Relaxed crystal structures

MgCr2ZrTe5 (P-6m2), relaxed in r2SCAN+rVV10:
{"group": "P-6m2", "cell": {"a": 4.23, "c": 16.076}, "sites": [["Mg", "1a", 0, 0, 0], ["Cr", "2h", "1/3", "2/3", 0.2903], ["Zr", "1d", "1/3", "2/3", 0.5], ["Te", "1c", "1/3", "2/3", 0], ["Te", "2g", 0, 0, 0.2089], ["Te", "2i", "2/3", "1/3", 0.39]]}

MgCr2ZrTe5 (C2/m), relaxed in r2SCAN+rVV10:
{"group": "C2/m", "cell": {"a": 35.882, "b": 4.01, "c": 6.643, "beta": 91.31}, "sites": [["Cr", "2a", 0, 0, 0], ["Mg", "4i", 0.1994, 0, 0.0175], ["Cr", "2c", 0, 0, 0.5], ["Zr", "4i", 0.5976, 0, 0.521], ["Cr", "4i", 0.1933, 0, 0.5294], ["Te", "4i", 0.0645, 0, 0.2578], ["Te", "4i", 0.6646, 0, 0.2763], ["Te", "4i", 0.2688, 0, 0.256], ["Te", "4i", 0.8704, 0, 0.2154], ["Te", "4i", 0.4693, 0, 0.2434]]}

MgCr2ZrTe5 (P63mc), relaxed in r2SCAN+rVV10:
{"group": "P6_3mc", "cell": {"a": 4.048, "c": 32.915}, "sites": [["Zr", "2a", 0, 0, 0.0523], ["Cr", "2a", 0, 0, 0.1578], ["Mg", "2a", 0, 0, 0.2595], ["Cr", "2a", 0, 0, 0.3621], ["Te", "2b", "1/3", "2/3", 0.0001], ["Te", "2b", "1/3", "2/3", 0.6077], ["Te", "2b", "1/3", "2/3", 0.2068], ["Te", "2b", "1/3", "2/3", 0.813], ["Te", "2b", "1/3", "2/3", 0.405]]}

MgCr2ZrTe5 (C2/m), relaxed in r2SCAN+rVV10:
{"group": "C2/m", "cell": {"a": 14.994, "b": 3.997, "c": 15.623, "beta": 93.37}, "sites": [["Cr", "2a", 0, 0, 0], ["Mg", "4i", 0.2017, 0, 0.6101], ["Zr", "4i", 0.2078, 0, 0.0829], ["Cr", "4i", 0.4095, 0, 0.7017], ["Cr", "2c", 0, 0, 0.5], ["Te", "4i", 0.152, 0, 0.9044], ["Te", "4i", 0.7812, 0, 0.7258], ["Te", "4i", 0.3699, 0, 0.5164], ["Te", "4i", 0.9718, 0, 0.3228], ["Te", "4i", 0.5659, 0, 0.1151]]}

MgCr2ZrTe5 (Cm), relaxed in r2SCAN+rVV10:
{"group": "Cm", "cell": {"a": 14.864, "b": 4, "c": 15.723, "beta": 92.56}, "sites": [["Cr", "2a", 0, 0, 0], ["Zr", "2a", 0.1986, 0, 0.1171], ["Zr", "2a", 0.6088, 0, 0.2901], ["Cr", "2a", 0.811, 0, 0.4045], ["Mg", "2a", 0.0025, 0, 0.5105], ["Mg", "2a", 0.1974, 0, 0.6217], ["Cr", "2a", 0.4019, 0, 0.7172], ["Cr", "2a", 0.8031, 0, 0.9016], ["Te", "2a", 0.0223, 0, 0.1823], ["Te", "2a", 0.3662, 0, 0.0174], ["Te", "2a", 0.4401, 0, 0.3848], ["Te", "2a", 0.7846, 0, 0.2233], ["Te", "2a", 0.8354, 0, 0.5966], ["Te", "2a", 0.1771, 0, 0.4201], ["Te", "2a", 0.2433, 0, 0.7995], ["Te", "2a", 0.5628, 0, 0.6317], ["Te", "2a", 0.6364, 0, 0.9874], ["Te", "2a", 0.964, 0, 0.823]]}

MgCr2ZrTe5 (C2/m), relaxed in r2SCAN+rVV10:
{"group": "C2/m", "cell": {"a": 14.924, "b": 4.019, "c": 62.152, "beta": 92.41}, "sites": [["Mg", "2a", 0, 0, 0], ["Mg", "4i", 0.2014, 0, 0.0272], ["Mg", "4i", 0.4005, 0, 0.0523], ["Mg", "4i", 0.6012, 0, 0.0799], ["Cr", "4i", 0.7926, 0, 0.1071], ["Zr", "4i", 0.9926, 0, 0.1359], ["Zr", "4i", 0.4041, 0, 0.1818], ["Cr", "4i", 0.6069, 0, 0.2065], ["Zr", "4i", 0.8098, 0, 0.2314], ["Zr", "4i", 0.2197, 0, 0.2774], ["Cr", "4i", 0.4181, 0, 0.3062], ["Cr", "4i", 0.6135, 0, 0.3325], ["Cr", "4i", 0.007, 0, 0.3767], ["Cr", "4i", 0.2052, 0, 0.4029], ["Cr", "4i", 0.4042, 0, 0.4283], ["Cr", "4i", 0.7997, 0, 0.4737], ["Mg", "2c", 0, 0, 0.5], ["Te", "4i", 0.0342, 0, 0.0487], ["Te", "4i", 0.4282, 0, 0.1029], ["Te", "4i", 0.8205, 0, 0.153], ["Te", "4i", 0.2334, 0, 0.2015], ["Te", "4i", 0.6337, 0, 0.2511], ["Te", "4i", 0.0527, 0, 0.3029], ["Te", "4i", 0.4476, 0, 0.3503], ["Te", "4i", 0.8436, 0, 0.3991], ["Te", "4i", 0.2397, 0, 0.4471], ["Te", "4i", 0.6441, 0, 0.497], ["Te", "4i", 0.3654, 0, 0.0041], ["Te", "4i", 0.7691, 0, 0.0586], ["Te", "4i", 0.1613, 0, 0.1107], ["Te", "4i", 0.5792, 0, 0.1619], ["Te", "4i", 0.9804, 0, 0.2118], ["Te", "4i", 0.3929, 0, 0.2605], ["Te", "4i", 0.7795, 0, 0.3101], ["Te", "4i", 0.1731, 0, 0.3587], ["Te", "4i", 0.5672, 0, 0.4059], ["Te", "4i", 0.9623, 0, 0.4544]]}

MgCr2ZrTe5 (P3m1), relaxed in r2SCAN+rVV10:
{"group": "P3m1", "cell": {"a": 4.084, "c": 132.109}, "sites": [["Zr", "1a", 0, 0, 0.0132], ["Zr", "1a", 0, 0, 0.0634], ["Zr", "1a", 0, 0, 0.1136], ["Zr", "1a", 0, 0, 0.1639], ["Zr", "1a", 0, 0, 0.2141], ["Zr", "1a", 0, 0, 0.2644], ["Zr", "1a", 0, 0, 0.3147], ["Zr", "1a", 0, 0, 0.3646], ["Mg", "1a", 0, 0, 0.3917], ["Mg", "1a", 0, 0, 0.4179], ["Mg", "1a", 0, 0, 0.4441], ["Mg", "1a", 0, 0, 0.4704], ["Mg", "1a", 0, 0, 0.4966], ["Mg", "1a", 0, 0, 0.5228], ["Mg", "1a", 0, 0, 0.5491], ["Mg", "1a", 0, 0, 0.5753], ["Cr", "1a", 0, 0, 0.6006], ["Cr", "1a", 0, 0, 0.625], ["Cr", "1a", 0, 0, 0.6494], ["Cr", "1a", 0, 0, 0.6737], ["Cr", "1a", 0, 0, 0.6981], ["Cr", "1a", 0, 0, 0.7225], ["Cr", "1a", 0, 0, 0.7468], ["Cr", "1a", 0, 0, 0.7712], ["Cr", "1a", 0, 0, 0.7956], ["Cr", "1a", 0, 0, 0.8199], ["Cr", "1a", 0, 0, 0.8443], ["Cr", "1a", 0, 0, 0.8687], ["Cr", "1a", 0, 0, 0.893], ["Cr", "1a", 0, 0, 0.9174], ["Cr", "1a", 0, 0, 0.9417], ["Cr", "1a", 0, 0, 0.9661], ["Te", "1b", "1/3", "2/3", 0.0001], ["Te", "1b", "1/3", "2/3", 0.0503], ["Te", "1b", "1/3", "2/3", 0.1005], ["Te", "1b", "1/3", "2/3", 0.1508], ["Te", "1b", "1/3", "2/3", 0.2011], ["Te", "1b", "1/3", "2/3", 0.2514], ["Te", "1b", "1/3", "2/3", 0.3016], ["Te", "1b", "1/3", "2/3", 0.3518], ["Te", "1b", "1/3", "2/3", 0.4044], ["Te", "1b", "1/3", "2/3", 0.457], ["Te", "1b", "1/3", "2/3", 0.5095], ["Te", "1b", "1/3", "2/3", 0.5621], ["Te", "1b", "1/3", "2/3", 0.6129], ["Te", "1b", "1/3", "2/3", 0.6616], ["Te", "1b", "1/3", "2/3", 0.7103], ["Te", "1b", "1/3", "2/3", 0.759], ["Te", "1b", "1/3", "2/3", 0.8078], ["Te", "1b", "1/3", "2/3", 0.8565], ["Te", "1b", "1/3", "2/3", 0.9052], ["Te", "1b", "1/3", "2/3", 0.9537], ["Te", "1c", "2/3", "1/3", 0.0262], ["Te", "1c", "2/3", "1/3", 0.0764], ["Te", "1c", "2/3", "1/3", 0.1267], ["Te", "1c", "2/3", "1/3", 0.1769], ["Te", "1c", "2/3", "1/3", 0.2272], ["Te", "1c", "2/3", "1/3", 0.2775], ["Te", "1c", "2/3", "1/3", 0.3278], ["Te", "1c", "2/3", "1/3", 0.3785], ["Te", "1c", "2/3", "1/3", 0.4307], ["Te", "1c", "2/3", "1/3", 0.4833], ["Te", "1c", "2/3", "1/3", 0.5358], ["Te", "1c", "2/3", "1/3", 0.5884], ["Te", "1c", "2/3", "1/3", 0.6372], ["Te", "1c", "2/3", "1/3", 0.6859], ["Te", "1c", "2/3", "1/3", 0.7347], ["Te", "1c", "2/3", "1/3", 0.7834], ["Te", "1c", "2/3", "1/3", 0.8321], ["Te", "1c", "2/3", "1/3", 0.8808], ["Te", "1c", "2/3", "1/3", 0.9295], ["Te", "1c", "2/3", "1/3", 0.9764]]}

MgCr2ZrTe5 (P21/m), relaxed in r2SCAN+rVV10:
{"group": "P2_1/m", "cell": {"a": 7.023, "b": 4.014, "c": 65.396, "beta": 90.81}, "sites": [["Mg", "2e", 0.2603, 0.25, -0.0004], ["Mg", "2e", 0.2416, 0.25, 0.0523], ["Mg", "2e", 0.7725, 0.75, 0.0544], ["Zr", "2e", 0.3221, 0.25, 0.1075], ["Zr", "2e", 0.7131, 0.75, 0.1085], ["Mg", "2e", 0.2576, 0.25, 0.1586], ["Zr", "2e", 0.2503, 0.25, 0.2134], ["Zr", "2e", 0.7856, 0.75, 0.2128], ["Cr", "2e", 0.7695, 0.75, 0.2642], ["Cr", "2e", 0.2859, 0.25, 0.3095], ["Cr", "2e", 0.7509, 0.75, 0.3131], ["Cr", "2e", 0.2645, 0.25, 0.3585], ["Cr", "2e", 0.2411, 0.25, 0.4075], ["Cr", "2e", 0.7786, 0.75, 0.4038], ["Cr", "2e", 0.7548, 0.75, 0.4528], ["Cr", "2e", 0.2687, 0.25, 0.4981], ["Te", "2e", 0.5886, 0.25, 0.0273], ["Te", "2e", 0.0827, 0.75, 0.0261], ["Te", "2e", 0.9328, 0.25, 0.0827], ["Te", "2e", 0.4246, 0.75, 0.077], ["Te", "2e", 0.6203, 0.25, 0.1381], ["Te", "2e", 0.0991, 0.75, 0.1308], ["Te", "2e", 0.9279, 0.25, 0.1848], ["Te", "2e", 0.4348, 0.75, 0.1866], ["Te", "2e", 0.6009, 0.25, 0.2389], ["Te", "2e", 0.1069, 0.75, 0.2411], ["Te", "2e", 0.9294, 0.25, 0.2891], ["Te", "2e", 0.4397, 0.75, 0.2871], ["Te", "2e", 0.5968, 0.25, 0.3355], ["Te", "2e", 0.1071, 0.75, 0.3333], ["Te", "2e", 0.9316, 0.25, 0.3813], ["Te", "2e", 0.4211, 0.75, 0.3836], ["Te", "2e", 0.5984, 0.25, 0.4277], ["Te", "2e", 0.0878, 0.75, 0.43], ["Te", "2e", 0.9111, 0.25, 0.478], ["Te", "2e", 0.422, 0.75, 0.4757]]}

MgCr2ZrTe5 (Cm), relaxed in r2SCAN+rVV10:
{"group": "Cm", "cell": {"a": 14.988, "b": 4.038, "c": 62.214, "beta": 92.67}, "sites": [["Mg", "2a", 0, 0, 0], ["Zr", "2a", 0.2041, 0, 0.0297], ["Zr", "2a", 0.6135, 0, 0.0767], ["Zr", "2a", 0.0226, 0, 0.1237], ["Zr", "2a", 0.4311, 0, 0.1711], ["Cr", "2a", 0.6307, 0, 0.1983], ["Zr", "2a", 0.8306, 0, 0.2254], ["Zr", "2a", 0.2385, 0, 0.2729], ["Zr", "2a", 0.6464, 0, 0.3205], ["Zr", "2a", 0.0541, 0, 0.3677], ["Cr", "2a", 0.2554, 0, 0.395], ["Cr", "2a", 0.4457, 0, 0.4208], ["Cr", "2a", 0.6374, 0, 0.4467], ["Cr", "2a", 0.839, 0, 0.4711], ["Cr", "2a", 0.2361, 0, 0.5162], ["Cr", "2a", 0.4383, 0, 0.5409], ["Cr", "2a", 0.6313, 0, 0.567], ["Cr", "2a", 0.8262, 0, 0.5914], ["Cr", "2a", 0.0211, 0, 0.6157], ["Cr", "2a", 0.2139, 0, 0.6418], ["Cr", "2a", 0.4165, 0, 0.6667], ["Cr", "2a", 0.8127, 0, 0.7114], ["Cr", "2a", 0.0147, 0, 0.7363], ["Cr", "2a", 0.208, 0, 0.7624], ["Cr", "2a", 0.4038, 0, 0.7878], ["Mg", "2a", 0.6018, 0, 0.813], ["Mg", "2a", 0.8026, 0, 0.8398], ["Mg", "2a", 0.0026, 0, 0.8661], ["Mg", "2a", 0.2039, 0, 0.8928], ["Mg", "2a", 0.4051, 0, 0.9197], ["Mg", "2a", 0.6057, 0, 0.945], ["Mg", "2a", 0.806, 0, 0.9726], ["Te", "2a", 0.0323, 0, 0.0469], ["Te", "2a", 0.4427, 0, 0.0953], ["Te", "2a", 0.8509, 0, 0.1437], ["Te", "2a", 0.2611, 0, 0.1938], ["Te", "2a", 0.6582, 0, 0.2438], ["Te", "2a", 0.0669, 0, 0.2924], ["Te", "2a", 0.4736, 0, 0.3409], ["Te", "2a", 0.8864, 0, 0.3921], ["Te", "2a", 0.2748, 0, 0.4416], ["Te", "2a", 0.6754, 0, 0.4901], ["Te", "2a", 0.0734, 0, 0.5383], ["Te", "2a", 0.4598, 0, 0.5867], ["Te", "2a", 0.8521, 0, 0.637], ["Te", "2a", 0.2523, 0, 0.6853], ["Te", "2a", 0.6502, 0, 0.7337], ["Te", "2a", 0.0342, 0, 0.7822], ["Te", "2a", 0.4359, 0, 0.8351], ["Te", "2a", 0.8379, 0, 0.8886], ["Te", "2a", 0.239, 0, 0.9413], ["Te", "2a", 0.6401, 0, 0.9959], ["Te", "2a", 0.3664, 0, 0.0033], ["Te", "2a", 0.7863, 0, 0.0559], ["Te", "2a", 0.1945, 0, 0.1044], ["Te", "2a", 0.6036, 0, 0.1528], ["Te", "2a", 1.0005, 0, 0.2029], ["Te", "2a", 0.4102, 0, 0.253], ["Te", "2a", 0.8172, 0, 0.3016], ["Te", "2a", 0.2265, 0, 0.3501], ["Te", "2a", 0.6196, 0, 0.4003], ["Te", "2a", 1.0031, 0, 0.4495], ["Te", "2a", 0.3995, 0, 0.4974], ["Te", "2a", 0.8004, 0, 0.5458], ["Te", "2a", 0.1926, 0, 0.596], ["Te", "2a", 0.579, 0, 0.6444], ["Te", "2a", 0.9775, 0, 0.6928], ["Te", "2a", 0.3755, 0, 0.7408], ["Te", "2a", 0.7719, 0, 0.7913], ["Te", "2a", 0.1687, 0, 0.8442], ["Te", "2a", 0.5697, 0, 0.8972], ["Te", "2a", 0.9741, 0, 0.9511]]}

MgCr2ZrTe5 (Pmn21), relaxed in r2SCAN+rVV10:
{"group": "Pmn2_1", "cell": {"a": 4.041, "b": 33.129, "c": 7.02}, "sites": [["Mg", "2a", 0, 0.0542, 0], ["Mg", "2a", 0, 0.151, 0.3454], ["Cr", "2a", 0, 0.4486, 0.3421], ["Cr", "2a", 0, 0.5469, 0.3179], ["Cr", "2a", 0, 0.6424, 0.3308], ["Cr", "2a", 0, 0.9504, 0.9935], ["Zr", "2a", 0, 0.2576, 0.3148], ["Zr", "2a", 0, 0.7428, 0.359], ["Te", "2a", 0, 0.0007, 0.3283], ["Te", "2a", 0, 0.0949, 0.6512], ["Te", "2a", 0, 0.2012, 0.9971], ["Te", "2a", 0, 0.3082, 0.6667], ["Te", "2a", 0, 0.4065, 0.9927], ["Te", "2a", 0, 0.5029, 0.6636], ["Te", "2a", 0, 0.5952, 1.0009], ["Te", "2a", 0, 0.6871, 0.6753], ["Te", "2a", 0, 0.7938, 0.0105], ["Te", "2a", 0, 0.8991, 0.6812]]}
